Relaxed surfaces of SrCa2O3 (P-3m1)

Miller indices refer to the conventional cell with roughly a = 3.5 Å, c = 8.5 Å. A slab's termination, or an adsorbate's site, needn't be the most stable one. Unless it was free, the lattice is the bulk crystal's, which may come from another functional.

A (10-12) slab (6 Ca, 9 O and 3 Sr atoms), relaxed in RPBE:
18
Lattice="3.5439 0 0 0 10.6441 0 0 0 20.5381" pbc="T T F"
Sr 0 7.13 7.665
O 1.772 5.229 7.758
O 1.772 8.985 7.829
Ca 0 0.05 7.897
O 1.772 1.778 7.901
Ca 0 3.487 7.856
Ca 1.772 8.906 10.244
O 0 0.012 10.269
Ca 1.772 1.762 10.294
O 0 3.467 10.287
Sr 1.772 5.334 10.269
O 0 7.201 10.251
O 1.772 8.89 12.637
Ca 0 10.619 12.641
O 1.772 1.684 12.709
Ca 0 7.182 12.682
O 1.772 5.44 12.78
Sr 0 3.539 12.873

A (10-12) slab with H added as an adsorbate (12 Ca, 1 H, 18 O and 6 Sr atoms), relaxed in RPBE with the first 24 atoms held:
37
Lattice="7.0879 0 0 0 10.6441 0 0 0 20.5381" pbc="T T F"
Sr 0 7.13 6.415
Sr 3.544 7.13 6.415
O 1.772 5.229 6.508
O 5.316 5.229 6.508
Ca 0 0.05 6.647
Ca 3.544 0.05 6.647
Ca 0 3.487 6.606
Ca 3.544 3.487 6.606
O 1.772 8.985 6.579
O 5.316 8.985 6.579
O 1.772 1.778 6.651
O 5.316 1.778 6.651
O 0 0.012 9.019
O 3.544 0.012 9.019
Ca 1.772 1.762 9.044
Ca 5.316 1.762 9.044
O 0 3.467 9.037
O 3.544 3.467 9.037
Sr 1.772 5.334 9.019
Sr 5.316 5.334 9.019
O 0 7.201 9.001
O 3.544 7.201 9.001
Ca 1.772 8.906 8.994
Ca 5.316 8.906 8.994
O 5.316 1.687 11.432
O 1.772 8.894 11.377
O 5.316 8.887 11.372
Ca 3.564 10.62 11.397
Ca 7.068 10.62 11.397
O 1.772 1.672 11.452
O 1.772 5.473 11.493
Ca 0.092 7.266 11.454
Ca 3.452 7.266 11.454
Sr 0.06 3.437 11.711
Sr 3.484 3.437 11.711
O 5.316 5.478 11.661
H 5.316 5.486 12.651
